Relaxed crystal structures

GaHf3N2 (P63/mmc), relaxed in PBEsol:
{"group": "P6_3/mmc", "cell": {"a": 3.165, "c": 19.156}, "sites": [["Ga", "2b", 0, 0, 0.25], ["Hf", "2a", 0, 0, 0], ["Hf", "4f", "1/3", "2/3", 0.1357], ["N", "4f", "1/3", "2/3", 0.5675]]}

Hf3BN2 (Cmcm), relaxed in r2SCAN:
{"group": "Cmcm", "cell": {"a": 3.286, "b": 27.536, "c": 3.187}, "sites": [["Hf", "4c", 0, 0.0486, 0.25], ["Hf", "4c", 0, 0.3746, 0.25], ["Hf", "4c", 0, 0.2069, 0.25], ["B", "4c", 0, 0.4824, 0.25], ["N", "4c", 0, 0.1294, 0.25], ["N", "4c", 0, 0.2904, 0.25]]}

Hf3BN2 (Cmcm), relaxed in PBEsol:
{"group": "Cmcm", "cell": {"a": 3.26, "b": 27.522, "c": 3.164}, "sites": [["Hf", "4c", 0, 0.0489, 0.25], ["Hf", "4c", 0, 0.3725, 0.25], ["Hf", "4c", 0, 0.2076, 0.25], ["B", "4c", 0, 0.4832, 0.25], ["N", "4c", 0, 0.129, 0.25], ["N", "4c", 0, 0.2904, 0.25]]}
